Relaxed crystal structures

BeAlPTe (R3m), relaxed in r2SCAN:
{"group": "R3m", "cell": {"a": 3.935, "c": 19.298}, "sites": [["Be", "3a", 0, 0, 0], ["P", "3a", 0, 0, 0.1115], ["Al", "3a", 0, 0, 0.4817], ["Te", "3a", 0, 0, 0.6205]]}

Mg3BeTe4 (I-42m), relaxed in r2SCAN:
{"group": "I-42m", "cell": {"a": 6.279, "c": 12.452}, "sites": [["Be", "2a", 0, 0, 0], ["Mg", "2b", 0, 0, 0.5], ["Mg", "4d", 0, 0.5, 0.25], ["Te", "8i", 0.2276, 0.2276, 0.1159]]}

LiBe2AlTe4 (Pc), relaxed in r2SCAN:
{"group": "Pn", "cell": {"a": 8.358, "b": 7.226, "c": 6.879, "beta": 89.95}, "sites": [["Li", "2a", 0.622, 0.8378, 0.995], ["Al", "2a", 0.3749, 0.662, 0.4932], ["Be", "2a", 0.1231, 0.8204, 0.9921], ["Be", "2a", 0.8718, 0.6649, 0.4933], ["Te", "2a", 0.1121, 0.8129, 0.352], ["Te", "2a", 0.8865, 0.6746, 0.8526], ["Te", "2a", 0.634, 0.8496, 0.388], ["Te", "2a", 0.3593, 0.6551, 0.8767]]}

Mg3Be4Te7 (P21), relaxed in r2SCAN:
{"group": "P2_1", "cell": {"a": 7.301, "b": 6.927, "c": 15.385, "beta": 103.69}, "sites": [["Mg", "2a", 0.9766, 0, 0.7803], ["Mg", "2a", 0.5531, -0.0005, 0.9317], ["Mg", "2a", 0.2686, -0.0002, 0.3618], ["Be", "2a", 0.112, 0.0033, 0.0736], ["Be", "2a", 0.6862, 0.0038, 0.2205], ["Be", "2a", 0.834, 0.0002, 0.4948], ["Be", "2a", 0.3891, 0.0007, 0.6359], ["Te", "2a", 0.9984, 0.4007, 0.7942], ["Te", "2a", 0.5582, 0.3993, 0.912], ["Te", "2a", 0.0888, 0.3567, 0.0606], ["Te", "2a", 0.6722, 0.3588, 0.2277], ["Te", "2a", 0.2916, 0.4022, 0.3757], ["Te", "2a", 0.8477, 0.3614, 0.4894], ["Te", "2a", 0.3727, 0.3609, 0.6415]]}

Mg3Be4Te7 (C2), relaxed in r2SCAN:
{"group": "C2", "cell": {"a": 13.227, "b": 6.08, "c": 9.525, "beta": 99.54}, "sites": [["Mg", "2a", 0, 0, 0], ["Mg", "4c", 0.1452, -0.0041, 0.4266], ["Be", "4c", 0.2165, 0.5002, 0.1318], ["Be", "4c", 0.9289, 0.4976, 0.2811], ["Te", "4c", 0.0749, 0.2961, 0.213], ["Te", "4c", 0.2944, 0.7418, 0.3281], ["Te", "2b", 0, 0.7065, 0.5], ["Te", "4c", 0.8474, 0.7324, 0.0795]]}

Mg3Be4Te7 (P3m1), relaxed in r2SCAN:
{"group": "P3m1", "cell": {"a": 4.124, "c": 23.658}, "sites": [["Te", "1a", 0, 0, 0], ["Be", "1b", "1/3", "2/3", 0.0386], ["Te", "1b", "1/3", "2/3", 0.1398], ["Be", "1c", "2/3", "1/3", 0.1739], ["Te", "1c", "2/3", "1/3", 0.2759], ["Be", "1a", 0, 0, 0.3102], ["Te", "1a", 0, 0, 0.4121], ["Be", "1b", "1/3", "2/3", 0.4461], ["Te", "1b", "1/3", "2/3", 0.5473], ["Mg", "1c", "2/3", "1/3", 0.6042], ["Te", "1a", 0, 0, 0.6932], ["Mg", "1c", "2/3", "1/3", 0.7547], ["Te", "1b", "1/3", "2/3", 0.8434], ["Mg", "1c", "2/3", "1/3", 0.9046]]}
